Relaxed structures: amorphous Si54Al26Y20 oxynitride with 54% N

A learned potential made each cell by melting and quenching, and DFT then relaxed it at 0 K.

A cell of the glass, with its volume free (Al11N31O26Si22Y8), relaxed in r2SCAN+rVV10:
98
Lattice="10.554 0 0 0 10.554 0 0 0 10.554" pbc="T T T"
Al 0.974 0.597 0.034
Si 10.123 3.655 0.143
O 8.598 4.204 0.213
N 0.985 7.483 0.224
Al 8.848 0.71 0.271
Si 7.372 8.043 0.339
N 10.126 2 0.49
Y 2.097 5.495 0.482
N 6.28 6.809 0.641
N 3.778 7.417 0.707
Si 2.34 8.385 0.764
O 5.157 0.598 0.908
O 0.519 4.154 1.432
Y 3.859 2.036 1.62
N 1.778 0.967 1.73
Y 6.992 4.63 1.722
O 8.156 8.515 1.658
Si 5.078 7.08 1.802
Al 0.645 2.449 2.021
O 8.321 0.431 2.077
N 2.29 8.77 2.472
O 7.306 2.656 2.697
O 5.109 5.677 2.693
Si 8.74 9.478 2.797
Si 1.373 10.302 2.844
N 2.45 5.665 2.889
O 5.501 8.258 2.956
N 10.332 9.803 3.142
Si 8.513 1.721 3.175
N 10.042 2.318 3.387
O 8.422 5.564 3.364
O 4.581 1.203 3.484
O 2.026 2.968 3.518
Si 2.102 7.192 3.551
Y 4.005 9.73 3.943
Si 2.186 4.558 4.133
N 0.519 7.188 4.117
N 7.944 9.062 4.244
Al 10.004 5.736 4.291
Si 6.485 8.226 4.399
Al 5.034 5.398 4.517
N 1.918 10.358 4.523
Si 0.55 2.722 4.608
Al 0.506 8.924 4.583
O 8.127 1.105 4.653
Y 6.071 2.02 4.8
N 6.36 4.154 4.757
Si 7.496 5.387 4.806
O 3.149 7.544 4.823
N 0.624 4.425 4.9
N 6.372 6.684 5.023
N 3.46 4.636 5.392
O 5.579 9.219 5.406
Al 8.719 10.22 5.601
O 8.867 5.344 5.71
Si 2.052 0.759 6.03
N 0.729 1.851 6.004
N 10.202 9.117 6.074
N 3.63 1.66 6.261
Si 3.458 3.387 6.644
N 6.404 1.139 6.981
Si 10.126 7.754 7.046
O 0.55 6.453 7.05
Y 2.846 6.655 7.086
Y 10.181 4.233 7.211
O 8.519 7.521 7.198
N 1.945 10.219 7.332
N 8.856 0.195 7.387
Y 6.026 9.227 7.55
Si 4.877 1.57 7.584
O 2.107 3.706 7.559
Al 0.084 10.205 7.585
N 4.688 3.266 7.853
Si 7.785 1.316 8.014
O 8.378 2.854 8.106
O 4.001 8.321 8.327
O 8.191 5.243 8.388
O 0.084 8.516 8.435
Si 7.916 6.798 8.526
O 6.335 7.192 8.472
Al 3.109 9.889 8.687
N 4.701 0.335 8.785
N 3.844 5.683 8.913
O 1.592 1.54 9.215
Si 1.861 3.137 9.159
Al 7.52 3.893 9.334
Si 4.502 4.143 9.374
N 0.49 4.153 9.376
Al 4.835 7.062 9.608
N 7.371 1.043 9.707
N 8.652 7.566 9.876
Si 5.896 0.276 10.106
Si 10.234 8.338 10.07
O 6.392 9.215 10.145
N 3.14 3.447 10.282
N 5.94 3.971 10.257
O 2.405 9.735 10.327
N 10.101 9.981 10.451

A cell of the glass, with its volume free (Al11N32O28Si23Y9), relaxed in r2SCAN+rVV10:
103
Lattice="10.7973 0 0 0 10.7973 0 0 0 10.7973" pbc="T T T"
Al 4.646 5.825 0.037
O 4.584 9.305 0
O 9.813 5.938 0.445
N 1.556 5.123 0.512
N 3.676 1.063 0.772
Si 1.993 0.991 0.904
Al 6.894 3.954 0.896
O 5.131 4.295 0.856
Si 1.942 6.773 0.884
Y 7.172 0.231 1.082
N 3.63 6.921 1.13
O 6.118 7.566 1.164
Si 4.573 8.305 1.242
O 7.276 2.354 1.505
O 10.15 8.93 1.453
N 1.698 2.442 1.826
Si 1.25 4.08 1.824
Si 9.318 5.437 1.875
O 9.188 0.529 2.218
Y 4.099 2.616 2.212
N 7.758 4.965 2.167
N 1.223 0.051 2.292
O 10.373 4.239 2.326
N 1.329 7.207 2.509
Si 10.415 10.297 2.453
Si 10.615 7.918 2.762
O 4.395 9.126 2.755
O 9.428 6.789 2.903
O 6.978 9.352 2.884
O 5.675 0.793 2.975
Y 8.865 2.605 3.213
Y 7.083 6.974 3.197
Si 1.414 1.516 3.293
N 2.06 4.473 3.258
Si 5.624 9.967 3.497
Si 2.113 6.11 3.69
N 10.525 9.244 3.844
O 3.568 6.684 3.975
N 2.777 1.052 4.22
N 0.139 2.168 4.157
Y 2.336 9.575 4.333
Si 5.839 1.304 4.628
Al 0.82 4.102 4.834
N 7.4 1.89 4.946
N 4.778 2.594 4.904
N 6.069 6.052 4.98
N 1.19 5.983 5.09
N 5.525 10.449 5.135
O 7.861 7.86 5.283
Al 4.406 6.772 5.484
Si 3.307 1.998 5.6
O 10.022 4.142 5.706
O 3.827 8.486 5.745
Y 9.458 9.119 5.857
Al 0.429 1.695 5.952
N 1.905 3.051 5.989
O 1.05 8.541 6.112
Y 6.052 4.04 6.168
Si 6.999 6.825 6.221
O 1.341 0.111 6.259
Si 0.817 6.918 6.382
N 9.641 1.03 6.474
Si 7.999 1.436 6.466
O 10.003 6.928 6.627
Al 5.109 9.357 6.617
Al 9.449 5.227 6.935
N 4.332 5.536 7.022
N 7.641 5.547 7.172
N 5.922 7.756 7.218
N 3.54 1.671 7.349
Si 1.213 9.714 7.369
O 7.469 2.646 7.49
N 7.77 10.73 7.476
Si 2.269 2.751 7.65
N 1.619 6.556 7.814
Si 9.43 0.25 8.011
Si 2.941 5.522 8.032
O 0.774 2.231 8.136
N 10.418 9.666 8.052
Si 5.14 6.629 8.247
O 5.305 10.195 8.18
N 2.478 9.257 8.344
O 2.563 4.055 8.603
O 9.783 5.025 8.688
Si 6.765 10.498 8.871
Si 2.247 7.734 9.04
Al 7.917 5.529 9.08
Al 7.819 2.369 9.242
N 3.642 6.636 9.212
N 9.356 1.294 9.348
Y 3.627 0.176 9.474
N 6.075 6.179 9.602
O 8.388 7.152 9.635
O 6.566 1.164 9.699
Si 0.155 1.848 9.676
O 7.605 3.948 10.016
Y 9.971 8.502 10.047
N 7.438 9.544 10.096
N 1.244 0.707 10.241
Al 0.016 4.902 10.168
Al 6.871 7.81 10.279
N 1.284 7.711 10.418
O 10.737 3.199 10.523

A cell of the glass, with its volume free (Al11N31O26Si22Y8), relaxed in r2SCAN+rVV10:
98
Lattice="10.6267 0 0 0 10.6267 0 0 0 10.6267" pbc="T T T"
O 7.985 3.141 0.014
Si 0.715 0.072 0.096
Si 8.465 1.493 0.156
N 5.45 8.356 0.444
Y 3.705 9.808 0.517
Y 4.715 5.762 0.612
O 2.914 7.34 0.617
N 10.111 1.202 0.757
Y 9.037 5.74 0.838
O 10.2 7.926 1.113
Si 1.178 4.201 1.165
N 2.875 4.225 1.246
O 0.57 5.692 1.237
Al 1.223 7.376 1.225
N 1.504 9.767 1.341
N 7.312 1.221 1.358
O 4.088 1.494 1.512
N 7.761 7.483 1.464
O 5.434 3.756 1.596
Al 7.091 3.119 1.676
Si 3.94 3.114 1.872
Si 6.232 8.023 1.901
Al 9.065 8.429 2.287
Si 10.398 1.766 2.368
N 8.183 4.397 2.393
N 0.41 3.437 2.554
Si 7.333 0.269 2.732
O 5.386 6.737 2.675
O 1.681 7.191 2.942
O 8.859 10.111 2.924
N 6.466 9.35 2.983
Si 1.778 10.16 2.998
N 1.048 1.033 3.233
Al 4.453 1.044 3.228
Si 9.317 3.744 3.429
N 3.452 10.136 3.355
N 9.167 2.034 3.556
N 3.615 2.817 3.647
N 6.317 1.245 3.785
Al 1.699 2.662 3.803
O 9.664 7.346 3.751
Si 0.655 7.572 4.054
Si 5.377 6.468 4.367
N 0.894 9.282 4.359
Si 6.775 8.945 4.629
O 9.441 4.73 4.701
Al 8.565 6.243 4.759
N 6.904 7.222 4.82
Y 9.884 0.407 4.939
O 4.26 7.534 4.892
Al 3.973 9.257 4.871
Si 4.332 3.577 5.133
N 5.292 4.951 5.058
O 0.959 2.761 5.37
Si 6.122 1.003 5.464
O 8.164 9.333 5.472
N 5.616 9.913 5.504
O 1.129 7.161 5.599
N 4.965 2.197 5.971
Si 1.479 8.827 5.963
O 3.092 4.044 6.151
O 8.894 6.657 6.447
N 2.934 9.523 6.4
Si 1.748 3.251 6.688
Al 7.83 8.004 6.737
N 7.029 1.229 6.962
N 9.713 0.485 7.212
O 2.188 1.867 7.442
N 0.619 8.932 7.41
Si 5.6 2.063 7.603
Y 0.08 6.527 7.65
O 6.302 7.731 7.661
Y 4.951 9.509 7.683
N 1 4.34 7.774
Y 5.296 5.588 7.759
Si 8.509 1.45 7.856
Si 9.929 9.736 8.137
N 8.982 3.041 8.223
O 6.123 3.502 8.197
O 8.687 8.642 8.205
Al 2.112 9.736 8.226
N 4.629 0.965 8.512
Si 3.067 1.627 8.833
Si 10.333 3.867 8.882
N 3.364 8.713 9.038
Al 7.643 4.126 9.12
N 3.535 5.801 9.129
O 9.411 5.28 9.186
Al 2.282 4.396 9.32
O 8.118 0.779 9.366
O 3.412 3.093 9.359
O 1.15 7.032 9.469
N 2.07 0.459 9.637
Si 2.76 7.245 9.574
N 6.673 5.643 9.705
O 10.392 9.843 9.7
Y 7.21 7.808 9.833
N 0.744 3.671 10.232

A cell of the glass, with its volume free (Al10N30O26Si22Y8), relaxed in r2SCAN+rVV10:
96
Lattice="10.4991 0 0 0 10.4991 0 0 0 10.4991" pbc="T T T"
N 6.078 8.507 0.032
O 1.626 6.474 0.142
O 10.04 9.838 0.243
Si 2.915 7.47 0.613
O 3.927 0.65 0.757
O 9.463 7.354 0.767
Y 8.108 5.129 0.939
N 3.964 6.393 1.233
N 8.707 2.654 1.471
Si 4.787 3.485 1.474
N 6.026 4.637 1.541
Si 9.558 8.869 1.458
O 0.671 1.527 1.566
Y 2.151 4.75 1.562
O 2.447 8.711 1.594
Si 6.517 8.687 1.708
N 8.033 9.53 1.755
O 5.561 2.072 2.084
Si 4.661 0.686 2.16
Si 5.314 6.053 2.155
Si 10.178 2.511 2.344
N 6.598 7.167 2.47
O 3.636 3.739 2.596
O 0.228 4.115 2.571
N 5.579 9.856 2.565
O 0.079 8.786 2.731
Y 7.641 1.073 2.939
Si 1.602 8.277 2.913
O 1.838 6.634 2.981
O 3.669 0.824 3.419
O 4.964 5.972 3.826
N 9.733 2.114 3.936
Al 10.181 4.366 4.33
Al 6.672 6.881 4.4
N 8.425 5.109 4.476
N 2.217 8.598 4.503
Y 4.491 9.35 4.474
O 8.277 7.922 4.658
O 0.309 6.071 4.837
Al 1.928 6.694 4.794
Al 3.331 1.692 4.911
O 7.32 0.229 5.008
N 1.657 0.871 5.234
Al 4.535 4.967 5.226
Si 0.252 1.885 5.32
O 6.738 2.983 5.259
Al 9.237 6.615 5.269
N 3.683 3.356 5.498
O 6.029 8.303 5.452
N 0.81 3.552 5.622
Si 7.527 4.361 5.729
Si 1.594 9.742 5.716
Al 7.598 9.145 5.761
N 4.668 0.683 5.947
Al 6.406 1.412 5.943
N 6.235 5.614 6.001
N 2.923 5.782 5.991
O 0.16 9.054 6.082
Si 2.34 4.088 6.233
N 9.901 1.527 6.711
N 9.18 6.966 7.051
N 2.623 9.583 7.133
N 8.409 4.262 7.172
Si 3.92 0.273 7.392
Si 9.869 8.459 7.405
N 8.51 9.606 7.535
O 7.142 1.416 7.564
Si 8.764 0.895 7.671
Si 6.022 6.056 7.663
N 2.204 4.067 7.981
O 5.15 7.429 7.994
Y 10.406 3.354 8.062
Si 8.713 5.671 8.079
O 5.012 4.897 8.209
Y 3.11 6.076 8.277
N 3.643 1.698 8.491
N 0.565 8.138 8.616
O 7.26 6.212 8.698
Si 1.976 9.087 8.727
N 4.753 10.086 8.755
Y 5.768 2.913 8.907
Si 2.742 3.001 9.221
N 9.278 1.435 9.32
Si 4.95 8.481 9.301
N 9.756 5.338 9.372
N 3.255 8.078 9.548
Si 3.552 0.461 9.743
N 1.939 10.449 9.68
O 1.273 2.58 9.821
O 7.561 3.651 9.857
Al 0.05 6.858 9.918
Y 7.774 9.875 9.874
Al 0.505 0.905 10.392
O 6.853 1.281 10.381
Si 8.19 2.25 10.415
N 3.889 3.461 10.442

A cell of the glass, with its volume free (Al11N31O26Si22Y8), relaxed in r2SCAN+rVV10:
98
Lattice="10.5457 0 0 0 10.5457 0 0 0 10.5457" pbc="T T T"
Al 3.635 3.767 0.205
Si 5.993 8.155 0.169
N 9.758 10.368 0.496
Si 5.086 1.222 0.644
O 1.447 8.403 0.715
N 7.291 9.093 0.669
N 1.455 1.501 0.839
Si 10.181 1.465 0.804
O 10.39 5.77 0.85
Si 10.415 8.745 0.793
N 3.105 5.117 1.306
N 4.723 7.977 1.284
N 3.99 0.008 1.426
N 6.651 1.35 1.351
Si 7.437 2.907 1.405
N 4.092 2.486 1.472
Si 2.813 1.257 1.897
Y 5.144 5.911 1.9
N 9.094 2.347 2.05
Al 7.228 10.264 2.085
N 9.78 7.979 2.226
Si 10.34 6.338 2.412
Si 4.477 9.179 2.368
N 6.543 3.98 2.496
Si 2.409 4.973 2.907
Al 4.905 3.199 3.104
Al 10.096 3.667 3.067
N 9.249 5.25 3.113
N 1.404 6.393 3.11
N 8.819 10.372 3.064
N 1.368 3.633 3.195
N 5.967 9.487 3.268
N 2.474 1.056 3.531
O 3.35 8.829 3.498
Si 8.847 1.378 3.606
Si 9.523 8.962 3.625
Al 7.553 5.093 3.67
O 6.494 6.634 3.686
N 3.842 4.737 3.921
Al 1.842 7.959 3.979
Si 1.454 2.215 4.152
Si 6.648 8.216 4.269
N 10.194 2.123 4.353
O 0.445 8.998 4.355
O 7.602 1.67 4.548
N 4.941 2.265 4.677
N 8.32 8.352 4.765
Y 4.304 0.074 4.907
O 7.648 4.217 5.212
Al 6.575 2.733 5.5
O 5.588 8.285 5.519
Al 3.949 3.577 5.601
O 2.428 7.713 5.661
O 9.539 6.127 5.837
Y 4.249 6.422 5.802
N 1.524 2.271 5.919
Si 10.354 2.115 6.083
Si 8.997 7.591 6.167
O 5.389 4.45 6.26
Al 8.746 4.77 6.504
O 2.511 10.378 6.475
Al 1.592 8.826 6.743
O 2.944 4.735 6.824
O 9.805 0.856 6.878
O 9.69 3.362 6.876
O 10.294 8.38 6.898
O 5.198 0.126 6.97
Si 2.327 1.34 7.095
N 3.745 2.339 7.312
N 6.541 2.38 7.421
O 7.994 7.569 7.408
Y 6.351 8.88 7.583
O 5.277 6.764 7.694
Al 6.183 4.147 7.829
Si 5.186 1.457 7.951
O 7.784 4.839 7.991
Si 3.323 3.85 8.14
Y 8.579 1.866 8.411
Si 0.031 7.822 8.519
N 1.595 8.438 8.527
O 1.676 1.165 8.573
O 10.486 6.181 8.661
O 7.894 10.31 8.8
N 4.722 4.442 9.077
Si 4.965 6.206 9.187
O 5.287 8.902 9.431
N 2.254 3.639 9.472
N 4.823 1.236 9.562
O 3.555 6.844 9.626
Si 1.276 2.243 9.769
N 10.155 2.413 9.932
Y 8.57 5.68 9.907
N 9.521 8.195 9.864
Y 3.135 9.13 9.979
Si 8.49 9.581 10.109
Y 1.644 6.058 10.226
N 6.285 6.493 10.284
O 7.679 3.642 10.532

A cell of the glass, with its volume free (Al10N30O26Si22Y8), relaxed in r2SCAN+rVV10:
96
Lattice="10.5392 0 0 0 10.5392 0 0 0 10.5392" pbc="T T T"
N 1.429 7.539 0.081
O 0.349 0.968 0.439
N 9.245 7.63 0.422
O 0.14 4.542 0.614
Y 5.21 5.54 0.551
N 3.216 4.012 0.84
N 6.252 8.017 0.818
Si 0.243 7.794 1.226
Si 7.81 7.492 1.409
O 3.764 9.441 1.403
Si 3.773 0.518 1.506
O 6.942 3.178 1.493
N 7.507 5.791 1.577
Si 0.736 0.441 1.892
Y 7.009 0.795 1.964
O 2.306 1.023 2.084
O 4.116 6.694 2.097
Al 4.889 8.258 2.071
Si 0.119 4.786 2.202
N 0.65 9.213 2.279
O 10.395 6.521 2.432
O 4.899 1.15 2.488
Si 7.659 4.402 2.538
N 8.163 8.864 2.461
N 9.358 3.865 2.802
Y 3.232 3.033 3.036
N 10.22 0.969 3.128
N 1.535 4.755 3.124
Al 3.067 5.951 3.268
O 7.84 1.905 3.625
Al 9.534 9.765 3.627
Si 9.436 2.373 3.672
N 5.456 8.842 3.775
Si 1.525 8.786 3.872
Si 7.224 8.784 3.853
N 6.975 4.349 4.093
O 4.234 4.805 4.062
Al 0.677 6.172 4.106
N 2.092 7.237 4.076
N 2.662 9.903 4.369
O 7.406 7.291 4.55
N 7.95 10.074 4.631
O 2.514 2.498 4.799
O 0.114 8.895 4.771
Si 5.56 4.491 5.035
Si 4.22 9.518 4.964
Al 7.397 2.789 5.125
O 10.086 5.751 5.337
Al 5.785 7.506 5.334
Al 2.625 0.933 5.373
N 9.338 2.808 5.453
N 4.45 0.434 5.793
O 4.185 8.092 5.819
N 5.743 2.982 5.877
O 5.629 5.863 5.996
O 0.97 0.868 6.15
Si 9.859 4.391 6.225
Si 7.61 9.965 6.286
O 6.599 8.654 6.473
Si 5.495 1.471 6.676
Si 10.49 2.027 6.718
Y 8.392 7.116 6.718
N 0.667 3.587 6.844
O 8.967 9.336 6.922
N 7.138 0.873 7.035
O 3.218 4.553 7.163
Y 0.623 9.368 7.163
O 8.802 4.97 7.309
Y 3.853 6.537 7.412
Si 1.89 4.08 7.9
N 2.192 7.868 7.962
O 4.822 1.541 8.16
N 9.902 1.519 8.207
N 10.08 7.524 8.417
Al 8.237 0.856 8.698
O 1.667 10.462 8.772
N 1.244 5.341 8.907
N 7.47 7.428 8.924
Si 1.116 7.047 8.979
N 2.15 2.889 9.205
N 5.271 9.539 9.208
Al 0.867 1.359 9.337
Si 5.331 0.643 9.438
O 4.783 6.96 9.397
Si 8.884 8.312 9.396
O 8.691 9.894 9.53
Y 9.146 5.393 9.566
Si 6.032 8.097 9.618
O 8.047 3.657 9.682
Y 3.018 9.099 9.67
N 5.278 3.638 9.84
N 6.851 1.27 10.09
Si 3.757 2.9 10.135
Si 6.748 2.991 10.302
Al 1.72 4.387 10.415
N 3.998 1.164 10.496
